Relaxed structures: Pm-3m KMgF3(100) on I-4 Cu2ZnSnS4(001)

4 cells of KMgF3(100) on 2 of Cu2ZnSnS4(001), with [001] along [110]; the film is strained by −3.4% and −3.4% in the plane and +2.4% along its normal. The learned potential PET-MAD placed the film on the substrate, for up to three pairs of terminations. DFT then relaxed up to 6 Å on each side of the interface, with the rest of the substrate held and the rest of the film rigid, and the same atoms of each slab alone.

The interface (20 Cu, 60 F, 20 K, 20 Mg, 40 S, 10 Sn and 10 Zn atoms), relaxed in r2SCAN+rVV10:
180
Lattice="5.3958 5.3958 0 -5.3958 5.3958 0 0 0 60.48" pbc="T T F"
Cu 2.668 2.717 7.205
Zn 0.033 10.752 7.377
S -1.291 3.991 7.765
S 1.276 6.786 7.76
S 1.306 1.464 8.16
S -1.312 9.31 8.156
Sn 2.458 5.595 9.343
Cu -0.228 2.874 9.377
Sn -2.445 5.202 9.352
Cu 0.237 7.917 9.374
S -1.304 1.371 10.748
S 1.247 4.002 10.746
S 1.303 9.428 10.745
S -1.238 6.794 10.752
Zn 2.698 2.699 12.026
Cu 5.391 5.397 12.038
Zn -2.701 2.701 12.055
Cu 0.001 5.392 12.069
S -1.393 4.125 13.345
S 4.003 4.125 13.345
S -4.003 6.666 13.345
S 1.393 6.666 13.345
Sn 0 2.698 14.738
Cu -2.698 5.396 14.738
Cu 2.698 5.396 14.738
Sn 0 8.094 14.738
S -3.968 4.091 16.13
S 1.427 4.091 16.13
S -1.427 6.701 16.13
S 3.968 6.701 16.13
Zn 0 0 17.43
Cu -2.698 2.698 17.43
Cu 2.698 2.698 17.43
Zn 0 5.396 17.43
S 1.305 1.427 18.73
S -1.305 3.968 18.73
S 1.305 6.823 18.73
S -1.305 9.364 18.73
Cu 0 2.698 20.122
Sn -2.698 5.396 20.122
Sn 2.698 5.396 20.122
Cu 0 8.094 20.122
S -1.27 1.393 21.514
S 1.27 4.003 21.514
S -1.27 6.789 21.514
S 1.27 9.399 21.514
Cu 0 0 22.814
Zn -2.698 2.698 22.814
Zn 2.698 2.698 22.814
Cu 0 5.396 22.814
S -1.393 4.125 24.114
S 4.003 4.125 24.114
S -4.003 6.666 24.114
S 1.393 6.666 24.114
Sn 0 2.698 25.506
Cu -2.698 5.396 25.506
Cu 2.698 5.396 25.506
Sn 0 8.094 25.506
S -3.968 4.091 26.899
S 1.427 4.091 26.899
S -1.427 6.701 26.899
S 3.968 6.701 26.899
Zn 0 0.001 28.189
Cu -2.697 2.698 28.199
Cu 2.698 2.698 28.181
Zn 0 5.396 28.212
S 1.24 1.501 29.464
S -1.375 4.019 29.517
S 1.375 6.774 29.517
S -1.24 9.293 29.464
Cu -0.062 2.783 30.917
Sn 2.728 5.243 30.888
Sn -2.727 5.551 30.887
Cu 0.063 8.013 30.915
S -1.161 1.23 32.254
S 1.418 3.816 32.327
S -1.415 6.975 32.325
S 1.163 9.564 32.254
Cu 0 5.394 32.529
Zn -2.695 2.701 32.73
F -2.679 2.717 34.753
F -0.022 2.715 35.045
F -0.006 5.391 34.996
F 0.058 8.068 35.039
Mg -1.313 1.321 35.13
Mg 1.371 4.043 35.092
Mg -4.071 4.089 35.13
F -2.679 5.375 35.094
F 2.668 5.455 35.089
Mg -1.357 6.764 35.091
F 2.716 2.717 35.202
F 5.39 5.391 35.235
F -1.404 1.43 37.105
K 1.367 1.367 37.085
F -3.98 3.979 37.105
K 4.042 4.044 37.092
K -1.321 4.078 37.08
F 1.325 4.073 37.115
F -1.311 6.735 37.115
K 1.333 6.728 37.085
F 0.012 0.013 39.087
Mg -1.346 1.361 39.13
F 0.004 2.707 39.135
F 2.699 2.7 39.127
Mg -4.037 4.05 39.129
Mg 1.354 4.054 39.132
F -2.69 5.401 39.127
F 0.011 5.409 39.15
F 2.713 5.396 39.128
Mg -1.342 6.752 39.132
F -0.002 8.11 39.136
F -2.697 2.7 39.167
F -1.343 1.357 41.157
K 1.355 1.356 41.157
F -4.04 4.054 41.157
K -1.343 4.054 41.157
F 1.355 4.054 41.157
K 4.053 4.054 41.157
F -1.343 6.752 41.157
K 1.355 6.752 41.157
F 0.006 0.008 43.179
Mg -1.343 1.357 43.179
F -2.692 2.706 43.179
F 0.006 2.705 43.179
F 2.704 2.705 43.179
Mg -4.04 4.054 43.179
Mg 1.355 4.054 43.179
F -2.692 5.403 43.179
F 0.006 5.403 43.179
F 2.704 5.403 43.179
Mg -1.343 6.752 43.179
F 0.006 8.101 43.179
F -1.343 1.357 45.2
K 1.355 1.356 45.2
F -4.04 4.054 45.2
K -1.343 4.054 45.2
F 1.355 4.054 45.2
K 4.053 4.054 45.2
F -1.343 6.752 45.2
K 1.355 6.752 45.2
F 0.006 0.008 47.222
Mg -1.343 1.357 47.222
F -2.692 2.706 47.222
F 0.006 2.705 47.222
F 2.704 2.705 47.222
Mg -4.04 4.054 47.222
Mg 1.355 4.054 47.222
F -2.692 5.403 47.222
F 0.006 5.403 47.222
F 2.704 5.403 47.222
Mg -1.343 6.752 47.222
F 0.006 8.101 47.222
F -1.345 1.357 49.248
K 1.351 1.353 49.247
F -4.042 4.055 49.248
K -1.347 4.051 49.247
F 1.353 4.055 49.248
K 4.049 4.051 49.247
K 1.351 6.749 49.247
F -1.345 6.753 49.248
F 0.005 0.008 51.273
Mg -1.344 1.358 51.282
F -2.693 2.706 51.273
F 0.005 2.707 51.273
F 2.703 2.706 51.273
Mg -4.042 4.056 51.282
Mg 1.354 4.056 51.282
F -2.693 5.405 51.273
F 0.005 5.404 51.273
F 2.702 5.405 51.273
Mg -1.344 6.754 51.282
F 0.005 8.103 51.273
F -1.344 1.359 53.306
K 1.356 1.359 53.269
F -4.042 4.057 53.306
K -1.342 4.056 53.269
F 1.354 4.057 53.306
K 4.054 4.057 53.269
F -1.344 6.755 53.306
K 1.356 6.754 53.269

The strained slab of Pm-3m KMgF3(100) alone (60 F, 20 K and 20 Mg atoms), relaxed in r2SCAN+rVV10:
100
Lattice="5.3958 5.3958 0 -5.3958 5.3958 0 0 0 32" pbc="T T F"
F 0.002 0.004 6.859
F -2.683 2.715 6.855
F 0.016 2.704 6.855
F 2.713 2.715 6.853
F -2.696 5.415 6.856
F 0.002 5.4 6.857
F 2.7 5.415 6.856
F 0.016 8.1 6.855
Mg -1.339 1.361 6.985
Mg -4.037 4.059 6.985
Mg 1.359 4.059 6.984
Mg -1.339 6.757 6.984
K 1.359 1.36 8.896
K -1.338 4.061 8.901
K 4.058 4.061 8.899
K 1.359 6.756 8.899
F -1.34 1.361 8.955
F -4.038 4.058 8.954
F 1.358 4.057 8.954
F -1.341 6.758 8.954
F 0.015 0.015 10.966
Mg -1.338 1.36 10.978
F -2.694 2.702 10.966
F 0.004 2.715 10.967
F 2.702 2.702 10.967
Mg -4.036 4.058 10.977
Mg 1.36 4.058 10.977
F -2.683 5.401 10.966
F 0.015 5.411 10.964
F 2.713 5.401 10.966
Mg -1.339 6.756 10.977
F 0.004 8.11 10.967
F -1.339 1.359 12.998
K 1.359 1.36 12.998
F -4.037 4.057 12.998
K -1.339 4.057 12.998
F 1.359 4.057 12.998
K 4.057 4.057 12.998
F -1.339 6.755 12.998
K 1.359 6.755 12.998
F 0.01 0.011 15.02
Mg -1.339 1.359 15.02
F -2.688 2.709 15.02
F 0.01 2.709 15.02
F 2.708 2.708 15.02
Mg -4.037 4.057 15.02
Mg 1.359 4.057 15.02
F -2.688 5.406 15.02
F 0.01 5.406 15.02
F 2.708 5.406 15.02
Mg -1.339 6.755 15.02
F 0.01 8.104 15.02
F -1.339 1.359 17.042
K 1.359 1.36 17.042
F -4.037 4.057 17.042
K -1.339 4.057 17.042
F 1.359 4.057 17.042
K 4.057 4.057 17.042
F -1.339 6.755 17.042
K 1.359 6.755 17.042
F 0.01 0.011 19.064
Mg -1.339 1.359 19.064
F -2.688 2.709 19.064
F 0.01 2.709 19.064
F 2.708 2.708 19.064
Mg -4.037 4.057 19.064
Mg 1.359 4.057 19.064
F -2.688 5.406 19.064
F 0.01 5.406 19.064
F 2.708 5.406 19.064
Mg -1.339 6.755 19.064
F 0.01 8.104 19.064
F -1.341 1.36 21.09
K 1.355 1.356 21.089
F -4.039 4.058 21.09
K -1.343 4.054 21.089
F 1.357 4.058 21.09
K 4.052 4.054 21.089
F -1.341 6.756 21.09
K 1.355 6.752 21.089
F 0.008 0.011 23.114
Mg -1.34 1.361 23.123
F -2.69 2.709 23.114
F 0.008 2.71 23.114
F 2.706 2.709 23.114
Mg -4.038 4.059 23.123
Mg 1.358 4.059 23.123
F -2.69 5.408 23.114
F 0.008 5.407 23.114
F 2.706 5.408 23.114
Mg -1.34 6.757 23.123
F 0.008 8.106 23.114
F -1.34 1.362 25.147
K 1.359 1.362 25.11
F -4.038 4.06 25.147
K -1.339 4.06 25.11
F 1.357 4.06 25.147
K 4.057 4.059 25.11
F -1.34 6.758 25.147
K 1.359 6.757 25.11

The interface (20 Cu, 60 F, 20 K, 20 Mg, 40 S, 10 Sn and 10 Zn atoms), relaxed in r2SCAN+rVV10:
180
Lattice="5.3958 5.3958 0 -5.3958 5.3958 0 0 0 60.48" pbc="T T F"
Cu 2.668 2.717 7.134
Zn 0.033 10.752 7.306
S -1.291 3.991 7.694
S 1.276 6.786 7.689
S 1.306 1.464 8.089
S -1.312 9.31 8.085
Cu -0.228 2.874 9.307
Sn -2.445 5.202 9.281
Sn 2.458 5.595 9.272
Cu 0.237 7.917 9.303
S -1.304 1.371 10.678
S 1.247 4.002 10.675
S -1.238 6.794 10.681
S 1.303 9.428 10.674
Zn -2.701 2.701 11.984
Zn 2.698 2.699 11.955
Cu 0.001 5.392 11.998
Cu 5.391 5.397 11.967
S -1.393 4.125 13.274
S 4.003 4.125 13.274
S -4.003 6.666 13.274
S 1.393 6.666 13.274
Sn 0 2.698 14.667
Cu -2.698 5.396 14.667
Cu 2.698 5.396 14.667
Sn 0 8.094 14.667
S -3.968 4.091 16.059
S 1.427 4.091 16.059
S -1.427 6.701 16.059
S 3.968 6.701 16.059
Zn 0 0 17.359
Cu -2.698 2.698 17.359
Cu 2.698 2.698 17.359
Zn 0 5.396 17.359
S 1.305 1.427 18.659
S -1.305 3.968 18.659
S 1.305 6.823 18.659
S -1.305 9.364 18.659
Cu 0 2.698 20.051
Sn -2.698 5.396 20.051
Sn 2.698 5.396 20.051
Cu 0 8.094 20.051
S -1.27 1.393 21.444
S 1.27 4.003 21.444
S -1.27 6.789 21.444
S 1.27 9.399 21.444
Cu 0 0 22.743
Zn -2.698 2.698 22.743
Zn 2.698 2.698 22.743
Cu 0 5.396 22.743
S -1.393 4.125 24.043
S 4.003 4.125 24.043
S -4.003 6.666 24.043
S 1.393 6.666 24.043
Sn 0 2.698 25.436
Cu -2.698 5.396 25.436
Cu 2.698 5.396 25.436
Sn 0 8.094 25.436
S -3.968 4.091 26.828
S 1.427 4.091 26.828
S -1.427 6.701 26.828
S 3.968 6.701 26.828
Zn 0 0 28.124
Cu -2.698 2.698 28.128
Cu 2.698 2.698 28.122
Zn 0 5.396 28.135
S 1.248 1.487 29.412
S -1.33 3.979 29.44
S 1.326 6.816 29.439
S -1.252 9.308 29.412
Sn 2.699 5.301 30.779
Sn -2.704 5.494 30.778
Cu -0.021 2.776 30.893
Cu 0.017 8.019 30.893
S -1.211 1.252 32.201
S 1.199 9.55 32.199
S 1.452 3.877 32.277
S -1.461 6.922 32.276
Cu -0.004 5.4 32.595
Zn 2.687 8.094 32.889
F 2.682 8.097 34.878
K 0.089 2.655 35.083
K 2.731 5.293 35.067
F -0.016 5.401 35.054
K -2.764 5.51 35.064
K -0.122 8.149 35.081
F 2.681 2.703 35.21
F 5.379 5.402 35.173
F -1.385 4.054 37.027
F 1.35 6.75 37.028
F -1.367 1.377 37.093
Mg -0.017 5.402 37.065
Mg 5.379 5.402 37.126
Mg 2.681 8.1 37.117
F 1.332 9.427 37.092
F 1.339 1.345 37.192
Mg 2.681 2.704 37.163
F 1.316 4.048 37.155
F 4.022 4.063 37.192
F -1.351 6.756 37.155
K -0.017 2.708 39.146
K -2.71 5.402 39.144
F -0.018 5.402 39.132
K 2.675 5.402 39.144
K -0.018 8.095 39.146
F 2.68 8.1 39.135
F 2.68 2.704 39.173
F 5.378 5.402 39.156
F 1.331 1.355 41.175
Mg 2.68 2.704 41.175
F -1.367 4.053 41.175
F 1.331 4.053 41.175
F 4.029 4.053 41.175
Mg -0.018 5.402 41.175
Mg 5.378 5.402 41.175
F -1.367 6.751 41.175
F 1.331 6.751 41.175
F 4.029 6.751 41.175
Mg 2.68 8.1 41.175
F 1.331 9.449 41.175
K -0.018 2.704 43.196
F 2.68 2.704 43.196
K -2.715 5.402 43.196
F -0.018 5.402 43.196
K 2.68 5.402 43.196
F 5.378 5.402 43.196
K -0.018 8.1 43.196
F 2.68 8.1 43.196
F 1.331 1.355 45.218
Mg 2.68 2.704 45.218
F -1.367 4.053 45.218
F 1.331 4.053 45.218
F 4.029 4.053 45.218
Mg -0.018 5.402 45.218
Mg 5.378 5.402 45.218
F -1.367 6.751 45.218
F 1.331 6.751 45.218
F 4.029 6.751 45.218
Mg 2.68 8.1 45.218
F 1.331 9.449 45.218
K -0.018 2.704 47.24
F 2.68 2.704 47.24
K -2.715 5.402 47.24
F -0.018 5.402 47.24
K 2.68 5.402 47.24
F 5.378 5.402 47.24
K -0.018 8.1 47.24
F 2.68 8.1 47.24
F 1.331 1.356 49.271
Mg 2.681 2.705 49.261
F -1.367 4.054 49.271
F 1.33 4.052 49.272
F 4.029 4.054 49.271
Mg -0.017 5.403 49.261
Mg 5.379 5.403 49.261
F -1.368 6.75 49.272
F 1.331 6.752 49.271
F 4.028 6.75 49.272
Mg 2.681 8.101 49.261
F 1.33 9.448 49.272
K -0.018 2.706 51.338
F 2.68 2.705 51.283
K -2.715 5.404 51.338
F -0.018 5.403 51.283
K 2.68 5.404 51.338
F 5.378 5.403 51.283
K -0.018 8.102 51.338
F 2.68 8.101 51.283
Mg 2.679 2.706 53.252
Mg -0.018 5.404 53.252
Mg 5.377 5.403 53.252
Mg 2.679 8.101 53.252
F 1.329 1.357 53.378
F -1.369 4.054 53.378
F 1.329 4.054 53.381
F 4.027 4.054 53.378
F -1.369 6.752 53.381
F 1.329 6.752 53.378
F 4.027 6.752 53.381
F 1.329 9.45 53.381

The strained slab of Pm-3m KMgF3(100) alone (60 F, 20 K and 20 Mg atoms), relaxed in r2SCAN+rVV10:
100
Lattice="5.3958 5.3958 0 -5.3958 5.3958 0 0 0 32" pbc="T T F"
K -0.023 2.708 6.899
F 2.674 2.707 6.859
K -2.721 5.406 6.899
F -0.024 5.405 6.859
K 2.675 5.405 6.899
F 5.372 5.405 6.859
K -0.023 8.103 6.899
F 2.674 8.103 6.859
F 1.325 1.358 8.89
Mg 2.674 2.707 8.873
F -1.373 4.056 8.89
F 1.325 4.056 8.89
F 4.023 4.056 8.89
Mg -0.024 5.405 8.873
Mg 5.372 5.405 8.873
F -1.373 6.754 8.89
F 1.325 6.754 8.89
F 4.023 6.754 8.89
Mg 2.674 8.103 8.873
F 1.325 9.451 8.89
K -0.023 2.707 10.915
F 2.674 2.707 10.91
K -2.721 5.405 10.915
F -0.024 5.405 10.91
K 2.674 5.405 10.915
F 5.372 5.405 10.91
K -0.023 8.103 10.915
F 2.674 8.102 10.91
F 1.325 1.357 12.94
Mg 2.675 2.706 12.94
F -1.372 4.055 12.94
F 1.325 4.055 12.94
F 4.023 4.055 12.94
Mg -0.023 5.404 12.94
Mg 5.372 5.404 12.94
F -1.372 6.753 12.94
F 1.326 6.753 12.94
F 4.023 6.753 12.94
Mg 2.675 8.102 12.94
F 1.326 9.451 12.94
K -0.023 2.706 14.961
F 2.675 2.706 14.961
K -2.721 5.404 14.961
F -0.023 5.404 14.961
K 2.674 5.404 14.961
F 5.372 5.404 14.961
K -0.023 8.102 14.961
F 2.675 8.102 14.961
F 1.325 1.357 16.983
Mg 2.675 2.706 16.983
F -1.372 4.055 16.983
F 1.325 4.055 16.983
F 4.023 4.055 16.983
Mg -0.023 5.404 16.983
Mg 5.372 5.404 16.983
F -1.372 6.753 16.983
F 1.326 6.753 16.983
F 4.023 6.753 16.983
Mg 2.675 8.102 16.983
F 1.326 9.451 16.983
K -0.023 2.706 19.005
F 2.675 2.706 19.005
K -2.721 5.404 19.005
F -0.023 5.404 19.005
K 2.674 5.404 19.005
F 5.372 5.404 19.005
K -0.023 8.102 19.005
F 2.675 8.102 19.005
F 1.325 1.359 21.036
Mg 2.675 2.707 21.026
F -1.373 4.057 21.036
F 1.324 4.055 21.037
F 4.023 4.057 21.036
Mg -0.023 5.405 21.026
Mg 5.373 5.405 21.026
F -1.374 6.753 21.037
F 1.325 6.755 21.036
F 4.022 6.753 21.037
Mg 2.675 8.103 21.026
F 1.324 9.45 21.037
F 2.674 2.708 23.048
F -0.024 5.406 23.048
F 5.372 5.406 23.048
F 2.674 8.104 23.048
K -0.023 2.708 23.102
K -2.721 5.406 23.102
K 2.675 5.406 23.102
K -0.023 8.104 23.102
Mg 2.674 2.708 25.016
Mg -0.024 5.406 25.016
Mg 5.372 5.406 25.016
Mg 2.674 8.104 25.016
F 1.323 1.359 25.143
F -1.375 4.057 25.143
F 1.323 4.056 25.145
F 4.021 4.057 25.143
F -1.375 6.754 25.145
F 1.323 6.755 25.143
F 4.021 6.754 25.145
F 1.323 9.452 25.145

The interface (20 Cu, 60 F, 20 K, 20 Mg, 40 S, 10 Sn and 10 Zn atoms), relaxed in r2SCAN+rVV10:
180
Lattice="5.3958 5.3958 0 -5.3958 5.3958 0 0 0 60.48" pbc="T T F"
Sn -2.011 4.812 6.758
Cu -0.123 2.827 7.677
S 1.45 4.235 7.876
S 3.944 6.588 7.877
S -4.053 4.078 7.978
S -1.204 6.821 7.959
Zn 2.673 2.724 9.049
Cu 0.039 0.102 9.149
Zn 2.616 7.963 9.133
Cu -0.026 5.345 9.21
S 4.023 4.155 10.494
S -3.949 6.685 10.548
S -1.45 4.073 10.564
S 1.371 6.588 10.583
Sn 0.007 2.693 11.89
Cu -2.689 5.389 11.932
Cu 2.738 5.356 11.926
Sn -0.009 8.102 11.874
S -3.968 4.091 13.324
S 1.427 4.091 13.324
S -1.427 6.701 13.324
S 3.968 6.701 13.324
Zn 0 0 14.624
Cu -2.698 2.698 14.624
Cu 2.698 2.698 14.624
Zn 0 5.396 14.624
S 1.305 1.427 15.924
S -1.305 3.968 15.924
S 1.305 6.823 15.924
S -1.305 9.364 15.924
Cu 0 2.698 17.316
Sn -2.698 5.396 17.316
Sn 2.698 5.396 17.316
Cu 0 8.094 17.316
S -1.27 1.393 18.709
S 1.27 4.003 18.709
S -1.27 6.789 18.709
S 1.27 9.399 18.709
Cu 0 0 20.009
Zn -2.698 2.698 20.009
Zn 2.698 2.698 20.009
Cu 0 5.396 20.009
S -1.393 4.125 21.308
S 4.003 4.125 21.308
S -4.003 6.666 21.308
S 1.393 6.666 21.308
Sn 0 2.698 22.701
Cu -2.698 5.396 22.701
Cu 2.698 5.396 22.701
Sn 0 8.094 22.701
S -3.968 4.091 24.093
S 1.427 4.091 24.093
S -1.427 6.701 24.093
S 3.968 6.701 24.093
Zn 0 0 25.393
Cu -2.698 2.698 25.393
Cu 2.698 2.698 25.393
Zn 0 5.396 25.393
S 1.305 1.427 26.693
S -1.305 3.968 26.693
S 1.305 6.823 26.693
S -1.305 9.364 26.693
Cu 0.018 2.711 28.065
Sn 2.675 5.365 28.085
Sn -2.63 5.47 28.098
Cu -0.113 7.978 28.087
S 1.162 9.476 29.302
S -1.332 1.453 29.409
S 1.285 3.957 29.489
S -1.253 6.766 29.661
Zn 2.496 8.251 30.638
Cu 0.056 0.078 30.716
Cu 0.141 5.364 30.916
Zn 2.676 2.826 30.994
S -1.217 3.725 32.106
S 1.454 6.783 32.136
S 1.276 1.39 32.245
S -1.147 9.421 32.21
Cu -2.892 5.039 32.281
Sn 3.877 6.462 32.544
F 3.999 6.524 34.614
K -1.369 3.933 35.343
K 1.21 6.572 35.327
K -1.384 9.156 35.347
K -4.013 6.571 35.384
F 1.329 9.274 35.445
F 1.317 3.878 35.453
F -1.395 6.545 35.498
F -0.05 2.481 37.373
Mg 1.315 3.868 37.402
F 2.676 5.248 37.383
F 2.698 7.895 37.368
Mg 1.316 9.259 37.396
F -0.07 10.621 37.378
F -2.747 5.218 37.523
F -0.044 5.199 37.515
Mg -1.385 6.559 37.458
F -2.728 7.923 37.511
F -0.022 7.903 37.498
Mg 4.01 6.56 37.603
K -1.385 3.891 39.484
F 1.313 3.862 39.478
K -4.055 6.562 39.485
F -1.382 6.565 39.511
K 1.287 6.561 39.482
F 4.013 6.564 39.524
K -1.382 9.232 39.482
F 1.312 9.255 39.477
F -0.035 2.515 41.522
Mg 1.314 3.864 41.522
F -2.733 5.213 41.522
F -0.035 5.213 41.522
F 2.663 5.213 41.522
Mg -1.384 6.562 41.522
Mg 4.012 6.561 41.522
F -2.733 7.91 41.522
F -0.035 7.91 41.522
F 2.663 7.91 41.522
Mg 1.314 9.259 41.522
F -0.035 10.608 41.522
K -1.384 3.864 43.544
F 1.314 3.864 43.544
K -4.082 6.562 43.544
F -1.384 6.562 43.544
K 1.314 6.561 43.544
F 4.012 6.561 43.544
K -1.384 9.259 43.544
F 1.314 9.259 43.544
F -0.035 2.515 45.566
Mg 1.314 3.864 45.566
F -2.733 5.213 45.566
F -0.035 5.213 45.566
F 2.663 5.213 45.566
Mg -1.384 6.562 45.566
Mg 4.012 6.561 45.566
F -2.733 7.91 45.566
F -0.035 7.91 45.566
F 2.663 7.91 45.566
Mg 1.314 9.259 45.566
F -0.035 10.608 45.566
K -1.384 3.864 47.588
F 1.314 3.864 47.588
K -4.082 6.562 47.588
F -1.384 6.562 47.588
K 1.314 6.561 47.588
F 4.012 6.561 47.588
K -1.384 9.259 47.588
F 1.314 9.259 47.588
F -0.036 2.516 49.619
Mg 1.315 3.865 49.609
F -2.733 5.214 49.619
F -0.036 5.212 49.62
F 2.662 5.214 49.619
Mg -1.383 6.563 49.609
Mg 4.013 6.562 49.609
F -2.734 7.91 49.62
F -0.036 7.912 49.619
F 2.662 7.91 49.62
Mg 1.315 9.26 49.609
F -0.036 10.607 49.62
F 1.313 3.865 51.631
F -1.385 6.563 51.631
F 4.011 6.563 51.631
F 1.313 9.261 51.631
K -1.384 3.865 51.685
K -4.082 6.563 51.685
K 1.314 6.563 51.685
K -1.384 9.261 51.685
Mg 1.313 3.865 53.599
Mg -1.385 6.563 53.599
Mg 4.011 6.563 53.599
Mg 1.313 9.261 53.599
F -0.037 2.516 53.726
F -2.735 5.214 53.726
F -0.037 5.213 53.728
F 2.661 5.214 53.726
F -2.735 7.911 53.728
F -0.037 7.912 53.726
F 2.661 7.911 53.728
F -0.037 10.609 53.728
